Relaxed structures from a DFT study of As on N's site at the threading edge (a-type) dislocation in GaN (P63mc)

They can include metastable forms and reference structures, such as a clean host or a free molecule. Learned potentials proposed many of the starting structures, and made any amorphous part.

The defect in the perfect supercell (AsGa336N335, charge +2, net moment 0.5 μB), relaxed in r2SCAN:
672
Lattice="17.5099 -19.2996 0 20.6935 19.2996 0 0 0 10.3674" pbc="T T T"
Ga 22.383 -14.693 -0.001
Ga 1.624 -0.996 0.003
Ga 36.582 -0.994 0.003
Ga 4.792 -0.928 0
Ga 33.412 -0.928 -0.001
Ga 17.498 15.596 -0.001
Ga 20.693 15.596 0.001
Ga 23.889 15.595 -0.001
Ga 17.515 -17.785 0.135
Ga 15.634 -14.571 0.113
Ga 19.389 -14.575 0.117
N 11.129 -11.941 1.95
N 14.307 -11.931 1.947
N 17.51 -11.943 1.945
N 20.712 -11.931 1.947
N 9.544 -9.187 1.948
N 12.725 -9.181 1.949
N 15.915 -9.186 1.95
N 22.295 -9.181 1.949
N 25.476 -9.186 1.948
N 7.956 -6.433 1.948
N 11.139 -6.429 1.948
N 14.325 -6.43 1.948
N 17.51 -6.431 1.948
N 20.695 -6.43 1.948
N 23.881 -6.428 1.948
N 27.063 -6.431 1.948
N 30.245 -6.434 1.948
N 6.368 -3.678 1.949
N 9.551 -3.675 1.948
N 12.735 -3.675 1.948
N 15.919 -3.674 1.947
N 19.102 -3.674 1.947
N 22.286 -3.674 1.947
N 25.47 -3.674 1.947
N 28.652 -3.676 1.948
N 31.834 -3.679 1.949
N 7.963 -0.92 1.949
N 11.146 -0.919 1.948
N 14.328 -0.918 1.947
N 17.511 -0.918 1.947
N 20.693 -0.918 1.947
N 23.876 -0.919 1.947
N 27.059 -0.919 1.947
N 30.241 -0.921 1.949
N 3.194 1.834 1.948
N 9.558 1.839 1.949
N 12.739 1.838 1.948
N 15.92 1.838 1.947
N 19.102 1.838 1.947
N 22.283 1.838 1.947
N 25.465 1.838 1.947
N 28.646 1.838 1.948
N 35.01 1.835 1.947
N 11.153 4.597 1.948
N 14.331 4.595 1.947
N 17.511 4.595 1.947
N 20.692 4.594 1.947
N 23.872 4.595 1.947
N 27.05 4.596 1.948
N 30.226 4.598 1.95
N 33.398 4.601 1.949
N 9.56 7.356 1.948
N 12.74 7.353 1.947
N 15.92 7.351 1.947
N 19.101 7.351 1.947
N 22.282 7.351 1.947
N 25.463 7.352 1.947
N 28.643 7.355 1.948
N 11.147 10.111 1.948
N 14.328 10.107 1.947
N 17.51 10.106 1.948
N 20.692 10.106 1.948
N 23.874 10.107 1.948
N 27.056 10.109 1.948
N 15.917 12.861 1.948
N 19.101 12.861 1.949
N 22.284 12.861 1.949
N 25.468 12.862 1.948
N 17.511 -17.52 2.03
N 15.862 -14.677 2.025
N 19.158 -14.678 2.026
N 22.315 -14.698 1.95
N 23.89 -11.941 1.95
N 19.105 -9.186 1.95
N 1.599 -0.939 1.952
N 4.78 -0.924 1.952
N 33.424 -0.924 1.952
N 36.604 -0.939 1.951
N 6.377 1.839 1.952
N 31.827 1.838 1.951
N 7.977 4.599 1.95
N 17.506 15.613 1.95
N 20.693 15.615 1.952
N 23.88 15.613 1.951
Ga 14.27 -15.638 2.611
Ga 17.509 -15.616 2.554
Ga 20.749 -15.638 2.612
Ga 12.716 -12.858 2.592
Ga 22.303 -12.858 2.592
Ga 15.904 -12.817 2.606
Ga 19.114 -12.816 2.607
Ga 11.133 -10.102 2.589
Ga 14.315 -10.089 2.592
Ga 17.51 -10.094 2.589
Ga 20.704 -10.089 2.592
Ga 23.887 -10.101 2.589
Ga 27.067 -10.106 2.588
Ga 28.654 -7.351 2.587
Ga 9.548 -7.349 2.587
Ga 12.73 -7.341 2.588
Ga 15.917 -7.343 2.588
Ga 19.103 -7.343 2.588
Ga 22.29 -7.341 2.588
Ga 25.472 -7.347 2.587
Ga 4.782 -4.604 2.59
Ga 7.962 -4.596 2.588
Ga 11.143 -4.591 2.587
Ga 14.327 -4.59 2.587
Ga 17.51 -4.59 2.587
Ga 20.694 -4.59 2.587
Ga 23.878 -4.59 2.587
Ga 27.06 -4.594 2.587
Ga 30.241 -4.598 2.587
Ga 3.199 -1.856 2.595
Ga 35.005 -1.856 2.595
Ga 6.377 -1.843 2.59
Ga 9.556 -1.838 2.588
Ga 12.738 -1.836 2.587
Ga 15.92 -1.836 2.586
Ga 19.102 -1.836 2.586
Ga 22.284 -1.836 2.586
Ga 25.466 -1.837 2.587
Ga 28.647 -1.84 2.587
Ga 31.827 -1.844 2.589
Ga 1.637 0.887 2.615
Ga 4.795 0.911 2.592
Ga 7.972 0.917 2.589
Ga 11.15 0.919 2.587
Ga 14.33 0.919 2.587
Ga 17.511 0.92 2.586
Ga 20.692 0.92 2.586
Ga 23.873 0.919 2.586
Ga 27.054 0.918 2.587
Ga 30.232 0.916 2.589
Ga 33.409 0.911 2.591
Ga 36.567 0.888 2.615
Ga 6.396 3.676 2.594
Ga 9.567 3.676 2.589
Ga 12.743 3.676 2.587
Ga 15.921 3.676 2.587
Ga 19.101 3.676 2.586
Ga 22.281 3.675 2.586
Ga 25.46 3.675 2.587
Ga 28.636 3.675 2.589
Ga 31.807 3.675 2.594
Ga 7.973 6.438 2.59
Ga 11.151 6.434 2.588
Ga 14.33 6.433 2.587
Ga 17.511 6.432 2.586
Ga 20.692 6.432 2.586
Ga 23.872 6.432 2.587
Ga 27.052 6.433 2.587
Ga 30.23 6.436 2.589
Ga 12.737 9.19 2.587
Ga 15.919 9.188 2.587
Ga 19.101 9.187 2.587
Ga 22.283 9.187 2.587
Ga 25.465 9.189 2.587
Ga 28.646 9.192 2.588
Ga 14.324 11.944 2.587
Ga 17.508 11.942 2.588
Ga 20.692 11.941 2.588
Ga 23.877 11.942 2.588
Ga 27.061 11.945 2.588
Ga 15.911 14.695 2.589
Ga 19.099 14.694 2.591
Ga 22.287 14.694 2.591
Ga 20.693 17.447 2.595
N 14.289 -15.637 4.543
N 17.509 -15.62 4.521
N 20.731 -15.637 4.545
N 12.727 -12.863 4.543
N 22.293 -12.863 4.544
N 15.912 -12.83 4.54
N 19.107 -12.831 4.54
N 11.138 -10.105 4.541
N 14.32 -10.098 4.543
N 17.51 -10.102 4.543
N 20.7 -10.098 4.543
N 23.882 -10.105 4.541
N 27.064 -10.108 4.54
N 9.55 -7.35 4.54
N 28.653 -7.352 4.54
N 12.732 -7.345 4.54
N 15.918 -7.348 4.54
N 19.103 -7.348 4.54
N 22.288 -7.345 4.54
N 25.471 -7.349 4.54
N 4.779 -4.6 4.542
N 7.961 -4.595 4.54
N 11.143 -4.592 4.54
N 14.327 -4.593 4.539
N 17.51 -4.593 4.539
N 20.694 -4.592 4.539
N 23.877 -4.592 4.539
N 27.06 -4.594 4.539
N 30.242 -4.597 4.54
N 3.191 -1.847 4.546
N 6.372 -1.841 4.542
N 9.554 -1.838 4.54
N 12.737 -1.837 4.539
N 15.919 -1.837 4.539
N 19.102 -1.837 4.539
N 22.284 -1.837 4.539
N 25.467 -1.837 4.539
N 28.649 -1.839 4.54
N 31.831 -1.842 4.542
N 35.013 -1.847 4.546
N 1.62 0.9 4.548
N 4.785 0.915 4.546
N 7.967 0.918 4.542
N 11.148 0.918 4.54
N 14.329 0.919 4.539
N 17.511 0.919 4.539
N 20.692 0.919 4.538
N 23.874 0.918 4.539
N 27.056 0.918 4.539
N 30.237 0.917 4.541
N 33.418 0.915 4.545
N 36.584 0.901 4.547
N 6.384 3.676 4.545
N 9.562 3.675 4.541
N 12.741 3.675 4.539
N 15.921 3.675 4.539
N 19.102 3.675 4.538
N 22.282 3.675 4.538
N 25.463 3.675 4.539
N 28.642 3.675 4.54
N 31.819 3.675 4.544
N 7.966 6.435 4.541
N 11.147 6.433 4.54
N 14.329 6.432 4.539
N 17.511 6.432 4.539
N 20.692 6.431 4.539
N 23.874 6.432 4.539
N 27.055 6.433 4.54
N 30.237 6.435 4.541
N 12.736 9.189 4.539
N 15.918 9.188 4.539
N 19.101 9.188 4.539
N 22.284 9.188 4.539
N 25.467 9.189 4.539
N 28.649 9.191 4.54
N 14.325 11.945 4.54
N 17.509 11.944 4.54
N 20.693 11.944 4.541
N 23.877 11.945 4.54
N 27.061 11.946 4.54
N 15.914 14.699 4.541
N 19.1 14.7 4.543
N 22.286 14.7 4.543
N 20.693 17.458 4.546
Ga 17.51 -17.499 5.104
Ga 15.875 -14.681 5.099
Ga 19.143 -14.682 5.1
Ga 22.313 -14.698 5.187
Ga 11.129 -11.941 5.18
Ga 14.308 -11.93 5.185
Ga 17.509 -11.932 5.191
Ga 20.711 -11.93 5.186
Ga 23.89 -11.941 5.18
Ga 9.544 -9.187 5.179
Ga 12.725 -9.18 5.179
Ga 15.915 -9.181 5.18
Ga 19.104 -9.181 5.18
Ga 22.295 -9.179 5.18
Ga 25.476 -9.186 5.179
Ga 7.958 -6.433 5.179
Ga 11.139 -6.428 5.179
Ga 14.325 -6.428 5.179
Ga 17.51 -6.428 5.179
Ga 20.695 -6.427 5.179
Ga 23.881 -6.428 5.179
Ga 27.063 -6.432 5.178
Ga 30.244 -6.435 5.179
Ga 6.371 -3.68 5.18
Ga 9.553 -3.675 5.179
Ga 12.736 -3.674 5.178
Ga 15.919 -3.673 5.178
Ga 19.102 -3.673 5.178
Ga 22.285 -3.674 5.178
Ga 25.469 -3.674 5.178
Ga 28.65 -3.677 5.179
Ga 31.832 -3.681 5.18
Ga 1.599 -0.94 5.189
Ga 4.785 -0.925 5.183
Ga 7.966 -0.921 5.18
Ga 11.147 -0.919 5.179
Ga 14.329 -0.919 5.178
Ga 17.511 -0.918 5.178
Ga 20.693 -0.919 5.178
Ga 23.875 -0.919 5.178
Ga 27.057 -0.92 5.178
Ga 30.238 -0.922 5.18
Ga 33.418 -0.926 5.182
Ga 36.604 -0.94 5.189
Ga 3.203 1.831 5.196
Ga 6.381 1.836 5.182
Ga 9.56 1.837 5.18
Ga 12.74 1.838 5.179
Ga 15.92 1.837 5.178
Ga 19.102 1.837 5.178
Ga 22.283 1.837 5.178
Ga 25.464 1.837 5.178
Ga 28.644 1.837 5.179
Ga 31.823 1.835 5.182
Ga 35.001 1.832 5.195
Ga 7.977 4.598 5.181
Ga 11.153 4.596 5.179
Ga 14.331 4.594 5.178
Ga 17.511 4.594 5.178
Ga 20.692 4.593 5.178
Ga 23.872 4.594 5.178
Ga 27.05 4.595 5.179
Ga 30.226 4.597 5.18
Ga 33.4 4.601 5.186
Ga 19.101 7.349 5.178
Ga 22.283 7.35 5.178
Ga 9.56 7.355 5.179
Ga 12.739 7.352 5.179
Ga 15.92 7.35 5.178
Ga 25.463 7.351 5.178
Ga 28.643 7.354 5.179
Ga 11.146 10.11 5.179
Ga 14.327 10.106 5.179
Ga 17.51 10.105 5.179
Ga 20.692 10.104 5.179
Ga 23.875 10.105 5.179
Ga 27.057 10.108 5.179
Ga 15.916 12.859 5.179
Ga 19.1 12.858 5.18
Ga 22.285 12.859 5.18
Ga 25.47 12.86 5.179
Ga 17.504 15.61 5.181
Ga 20.693 15.612 5.182
Ga 23.882 15.611 5.181
N 17.51 -17.511 7.048
N 15.863 -14.675 7.037
N 19.155 -14.677 7.039
N 22.306 -14.699 7.137
N 17.51 -11.952 7.147
N 11.13 -11.942 7.132
N 14.311 -11.937 7.136
N 20.707 -11.937 7.137
N 23.889 -11.941 7.133
N 9.544 -9.187 7.132
N 12.726 -9.183 7.132
N 15.918 -9.189 7.134
N 19.102 -9.189 7.134
N 22.293 -9.183 7.132
N 25.475 -9.186 7.132
N 7.956 -6.432 7.132
N 11.139 -6.429 7.131
N 14.326 -6.431 7.132
N 17.51 -6.431 7.132
N 20.694 -6.431 7.132
N 23.881 -6.429 7.131
N 27.063 -6.431 7.131
N 30.245 -6.434 7.131
N 6.368 -3.677 7.133
N 9.551 -3.675 7.132
N 12.735 -3.675 7.131
N 15.919 -3.675 7.131
N 19.102 -3.675 7.131
N 22.285 -3.675 7.131
N 25.47 -3.674 7.131
N 28.652 -3.676 7.131
N 31.835 -3.678 7.133
N 1.595 -0.931 7.141
N 4.779 -0.92 7.136
N 7.962 -0.919 7.133
N 11.145 -0.919 7.131
N 14.328 -0.918 7.131
N 17.511 -0.918 7.13
N 20.693 -0.919 7.13
N 23.876 -0.919 7.13
N 27.059 -0.919 7.131
N 30.241 -0.92 7.132
N 33.424 -0.92 7.135
N 36.608 -0.931 7.141
N 6.373 1.838 7.135
N 9.556 1.838 7.133
N 12.738 1.838 7.131
N 15.92 1.838 7.13
N 19.102 1.838 7.13
N 22.283 1.838 7.13
N 25.465 1.838 7.131
N 28.647 1.838 7.132
N 31.831 1.837 7.135
N 7.974 4.599 7.132
N 11.152 4.597 7.131
N 14.331 4.595 7.131
N 17.511 4.595 7.13
N 20.692 4.594 7.13
N 23.872 4.595 7.13
N 27.051 4.596 7.131
N 30.229 4.598 7.131
N 33.406 4.601 7.136
N 9.559 7.355 7.132
N 12.739 7.353 7.131
N 15.92 7.351 7.131
N 19.101 7.351 7.131
N 22.282 7.351 7.131
N 25.463 7.352 7.131
N 28.644 7.354 7.131
N 11.147 10.111 7.131
N 14.328 10.108 7.131
N 17.51 10.107 7.131
N 20.692 10.106 7.131
N 23.874 10.107 7.131
N 27.056 10.109 7.131
N 15.917 12.862 7.132
N 19.101 12.861 7.133
N 22.285 12.862 7.133
N 25.468 12.862 7.132
N 17.507 15.615 7.133
N 20.693 15.616 7.135
N 23.879 15.615 7.133
N 3.185 1.84 7.151
N 35.019 1.84 7.151
Ga 17.508 -15.611 7.412
Ga 14.309 -15.612 7.76
Ga 20.711 -15.612 7.761
Ga 12.716 -12.858 7.771
Ga 15.902 -12.863 7.756
Ga 19.116 -12.863 7.755
Ga 22.303 -12.858 7.772
Ga 11.134 -10.102 7.77
Ga 14.318 -10.094 7.767
Ga 17.51 -10.102 7.774
Ga 20.701 -10.094 7.767
Ga 23.886 -10.101 7.771
Ga 27.067 -10.106 7.77
Ga 28.654 -7.351 7.77
Ga 9.548 -7.348 7.77
Ga 12.731 -7.343 7.77
Ga 15.918 -7.346 7.771
Ga 19.102 -7.345 7.771
Ga 22.289 -7.342 7.77
Ga 25.472 -7.347 7.77
Ga 4.781 -4.602 7.771
Ga 7.961 -4.595 7.771
Ga 11.143 -4.591 7.77
Ga 14.327 -4.591 7.77
Ga 17.51 -4.591 7.77
Ga 20.694 -4.591 7.77
Ga 23.878 -4.59 7.77
Ga 27.06 -4.594 7.77
Ga 30.241 -4.597 7.771
Ga 3.195 -1.851 7.769
Ga 35.008 -1.85 7.769
Ga 6.375 -1.841 7.772
Ga 9.556 -1.838 7.771
Ga 12.737 -1.837 7.77
Ga 15.919 -1.836 7.77
Ga 19.102 -1.836 7.77
Ga 22.284 -1.836 7.77
Ga 25.467 -1.837 7.77
Ga 28.648 -1.839 7.771
Ga 31.828 -1.842 7.772
Ga 1.591 0.91 7.758
Ga 4.787 0.915 7.777
Ga 7.969 0.917 7.772
Ga 11.149 0.919 7.771
Ga 14.33 0.919 7.77
Ga 17.511 0.92 7.77
Ga 20.692 0.92 7.77
Ga 23.874 0.919 7.77
Ga 27.054 0.918 7.77
Ga 30.235 0.916 7.771
Ga 33.416 0.915 7.777
Ga 36.613 0.91 7.757
Ga 6.391 3.676 7.769
Ga 9.566 3.676 7.771
Ga 12.742 3.676 7.77
Ga 15.921 3.676 7.77
Ga 19.101 3.676 7.77
Ga 22.282 3.675 7.77
Ga 25.461 3.675 7.77
Ga 28.638 3.675 7.77
Ga 31.812 3.675 7.769
Ga 7.972 6.437 7.771
Ga 11.151 6.434 7.771
Ga 14.33 6.433 7.77
Ga 17.511 6.432 7.77
Ga 20.692 6.432 7.77
Ga 23.872 6.432 7.77
Ga 27.052 6.433 7.77
Ga 30.231 6.436 7.771
Ga 12.737 9.19 7.77
Ga 15.919 9.188 7.77
Ga 19.101 9.187 7.77
Ga 22.283 9.187 7.77
Ga 25.465 9.189 7.77
Ga 28.646 9.192 7.77
Ga 14.325 11.944 7.77
Ga 17.508 11.942 7.771
Ga 20.692 11.941 7.771
Ga 23.877 11.943 7.771
Ga 27.06 11.945 7.77
Ga 15.912 14.697 7.77
Ga 19.099 14.695 7.771
Ga 22.287 14.695 7.772
Ga 20.693 17.447 7.773
N 14.217 -15.618 9.724
As 17.509 -15.616 9.692
N 20.804 -15.619 9.724
N 12.709 -12.855 9.727
N 22.31 -12.855 9.728
N 15.871 -12.81 9.723
N 19.145 -12.815 9.723
N 11.134 -10.1 9.724
N 14.312 -10.075 9.72
N 17.51 -10.107 9.728
N 20.706 -10.078 9.721
N 23.885 -10.1 9.724
N 27.066 -10.106 9.723
N 28.653 -7.352 9.723
N 9.549 -7.348 9.723
N 12.73 -7.339 9.722
N 15.919 -7.347 9.724
N 19.102 -7.347 9.724
N 22.29 -7.339 9.722
N 25.471 -7.348 9.723
N 4.784 -4.606 9.723
N 7.962 -4.596 9.724
N 11.143 -4.591 9.723
N 14.328 -4.592 9.723
N 17.511 -4.592 9.723
N 20.693 -4.592 9.723
N 23.878 -4.59 9.722
N 27.059 -4.594 9.723
N 30.241 -4.598 9.723
N 3.21 -1.866 9.722
N 34.995 -1.865 9.722
N 6.376 -1.842 9.725
N 9.556 -1.839 9.723
N 12.738 -1.837 9.723
N 15.92 -1.837 9.722
N 19.102 -1.837 9.722
N 22.284 -1.837 9.722
N 25.466 -1.837 9.722
N 28.647 -1.84 9.723
N 31.828 -1.843 9.725
N 1.628 0.854 9.726
N 4.79 0.912 9.729
N 7.971 0.915 9.725
N 11.15 0.917 9.723
N 14.33 0.918 9.723
N 17.511 0.919 9.722
N 20.692 0.919 9.722
N 23.873 0.918 9.722
N 27.053 0.917 9.723
N 30.233 0.914 9.724
N 33.415 0.913 9.729
N 36.58 0.859 9.726
N 6.422 3.669 9.721
N 9.574 3.674 9.723
N 12.745 3.675 9.723
N 15.922 3.675 9.722
N 19.102 3.675 9.722
N 22.281 3.675 9.722
N 25.458 3.674 9.722
N 28.629 3.673 9.722
N 31.782 3.669 9.721
N 7.974 6.436 9.725
N 11.151 6.433 9.723
N 14.33 6.432 9.723
N 17.511 6.431 9.722
N 20.692 6.431 9.722
N 23.873 6.432 9.722
N 27.052 6.433 9.723
N 30.229 6.435 9.724
N 12.736 9.189 9.723
N 15.918 9.188 9.723
N 19.101 9.187 9.723
N 22.284 9.188 9.723
N 25.466 9.189 9.723
N 28.648 9.192 9.723
N 14.324 11.943 9.723
N 17.508 11.943 9.724
N 20.693 11.942 9.724
N 23.878 11.943 9.724
N 27.062 11.944 9.723
N 15.909 14.694 9.723
N 19.098 14.696 9.726
N 22.288 14.696 9.726
N 20.694 17.444 9.73
Ga 11.114 -11.933 10.365
Ga 14.272 -11.89 10.365
Ga 17.508 -11.941 10.364
Ga 20.747 -11.891 10.366
Ga 23.905 -11.933 10.366
Ga 9.54 -9.184 10.363
Ga 12.715 -9.167 10.365
Ga 15.916 -9.179 10.364
Ga 19.103 -9.178 10.365
Ga 22.304 -9.168 10.365
Ga 25.48 -9.182 10.363
Ga 7.957 -6.433 10.363
Ga 11.137 -6.425 10.363
Ga 14.325 -6.426 10.362
Ga 17.51 -6.426 10.363
Ga 20.695 -6.426 10.362
Ga 23.883 -6.424 10.363
Ga 27.063 -6.431 10.362
Ga 30.244 -6.436 10.363
Ga 6.373 -3.681 10.364
Ga 9.553 -3.675 10.363
Ga 12.736 -3.674 10.362
Ga 15.919 -3.673 10.362
Ga 19.102 -3.673 10.362
Ga 22.285 -3.673 10.362
Ga 25.469 -3.674 10.362
Ga 28.65 -3.678 10.362
Ga 31.829 -3.682 10.364
Ga 7.969 -0.922 10.364
Ga 11.149 -0.92 10.362
Ga 14.329 -0.919 10.362
Ga 17.511 -0.918 10.362
Ga 20.693 -0.918 10.361
Ga 23.875 -0.919 10.362
Ga 27.056 -0.92 10.362
Ga 30.234 -0.924 10.363
Ga 3.209 1.834 10.366
Ga 6.388 1.833 10.366
Ga 9.564 1.836 10.363
Ga 12.742 1.837 10.362
Ga 15.921 1.837 10.362
Ga 19.102 1.837 10.361
Ga 22.282 1.837 10.361
Ga 25.462 1.837 10.362
Ga 28.64 1.836 10.363
Ga 31.816 1.833 10.365
Ga 34.996 1.836 10.366
Ga 7.999 4.599 10.365
Ga 11.16 4.596 10.363
Ga 14.334 4.594 10.362
Ga 17.512 4.593 10.362
Ga 20.691 4.593 10.362
Ga 23.869 4.594 10.362
Ga 27.043 4.595 10.363
Ga 30.204 4.598 10.365
Ga 33.331 4.607 10.366
Ga 15.921 7.35 10.362
Ga 19.101 7.349 10.362
Ga 22.282 7.349 10.362
Ga 9.566 7.357 10.363
Ga 12.741 7.352 10.362
Ga 25.461 7.351 10.362
Ga 28.638 7.356 10.363
Ga 11.148 10.111 10.362
Ga 14.327 10.105 10.362
Ga 17.509 10.103 10.363
Ga 20.692 10.103 10.363
Ga 23.874 10.104 10.363
Ga 27.056 10.108 10.363
Ga 15.914 12.855 10.363
Ga 19.1 12.854 10.364
Ga 22.285 12.854 10.364
Ga 25.471 12.856 10.364
